Relaxed crystal structures

LiAl2TaN4 (Pmn21), relaxed in r2SCAN:
{"group": "Pmn2_1", "cell": {"a": 6.415, "b": 5.638, "c": 5.066}, "sites": [["Al", "4b", 0.2533, 0.3398, 0], ["Li", "2a", 0, 0.8273, -0.0084], ["Ta", "2a", 0, 0.1683, 0.4981], ["N", "4b", 0.2364, 0.3463, 0.3727], ["N", "2a", 0, 0.8286, 0.411], ["N", "2a", 0, 0.1999, 0.8798]]}

MgAl2TiN4 (Pc), relaxed in r2SCAN:
{"group": "Pn", "cell": {"a": 6.47, "b": 5.564, "c": 5.034, "beta": 89.9}, "sites": [["Al", "2a", 0.25, 0.326, 0], ["Al", "2a", 0.0019, 0.8327, -0.0004], ["Mg", "2a", 0.7503, 0.3361, -0.0102], ["Ti", "2a", 0.4996, 0.8362, -0.0028], ["N", "2a", 0.2532, 0.3062, 0.3757], ["N", "2a", 0.7467, 0.3425, 0.4128], ["N", "2a", 0.9837, 0.8396, 0.3754], ["N", "2a", 0.5172, 0.8456, 0.3773]]}

ScAl3N4 (P63mc), relaxed in r2SCAN:
{"group": "P6_3mc", "cell": {"a": 6.445, "c": 5.032}, "sites": [["Sc", "2b", "1/3", "2/3", 0.975], ["Al", "6c", 0.8377, 0.1623, -0.0109], ["N", "2b", "1/3", "2/3", 0.4042], ["N", "6c", 0.8438, 0.1562, 0.3645]]}

MgAl2HfN4 (Pc), relaxed in r2SCAN:
{"group": "Pn", "cell": {"a": 6.631, "b": 5.671, "c": 5.097, "beta": 90.01}, "sites": [["Al", "2a", 0.25, 0.3291, 0], ["Al", "2a", 0.0014, 0.8232, 0.0002], ["Mg", "2a", 0.7503, 0.3408, 0.9899], ["Hf", "2a", 0.4985, 0.8391, 0.9919], ["N", "2a", 0.2623, 0.311, 0.3699], ["N", "2a", 0.7375, 0.3477, 0.4069], ["N", "2a", 0.9834, 0.8195, 0.3706], ["N", "2a", 0.5175, 0.85, 0.3977]]}

MgAl2HfN4 (Pc), relaxed in HSEsol:
{"group": "Pn", "cell": {"a": 6.61, "b": 5.649, "c": 5.052, "beta": 90.01}, "sites": [["Al", "2a", 0.25, 0.3293, 0], ["Al", "2a", 0.0015, 0.8229, 0.0002], ["Mg", "2a", 0.7503, 0.3409, 0.9897], ["Hf", "2a", 0.4984, 0.8391, 0.9917], ["N", "2a", 0.2622, 0.3108, 0.3714], ["N", "2a", 0.7377, 0.3474, 0.4081], ["N", "2a", 0.9835, 0.8193, 0.3722], ["N", "2a", 0.5174, 0.8499, 0.3989]]}

MgAl2SiN4 (P21), relaxed in r2SCAN:
{"group": "P112_1", "cell": {"a": 6.239, "b": 5.422, "c": 4.968, "gamma": 89.95}, "sites": [["Mg", "2a", 0.0006, 0.8307, 0.98], ["Al", "2a", 0.4988, 0.8274, -0.0144], ["Si", "2a", 0.2518, 0.3356, -0.0072], ["Al", "2a", 0.7497, 0.3442, -0.0107], ["N", "2a", 0.9871, 0.7998, 0.3985], ["N", "2a", 0.5132, 0.8337, 0.3732], ["N", "2a", 0.2692, 0.3388, 0.3431], ["N", "2a", 0.7313, 0.3632, 0.3691]]}

BeAl2HfN4 (Pc), relaxed in r2SCAN:
{"group": "Pn", "cell": {"a": 6.41, "b": 5.49, "c": 4.89, "beta": 90.14}, "sites": [["Al", "2a", 0.25, 0.341, 0], ["Al", "2a", -0.0002, 0.8138, 0.001], ["Be", "2a", 0.7392, 0.3433, 0.0119], ["Hf", "2a", 0.4982, 0.8338, 0.9884], ["N", "2a", 0.2613, 0.3546, 0.3856], ["N", "2a", 0.7346, 0.3428, 0.3659], ["N", "2a", 0.0053, 0.8033, 0.3874], ["N", "2a", 0.5005, 0.8428, 0.4157]]}
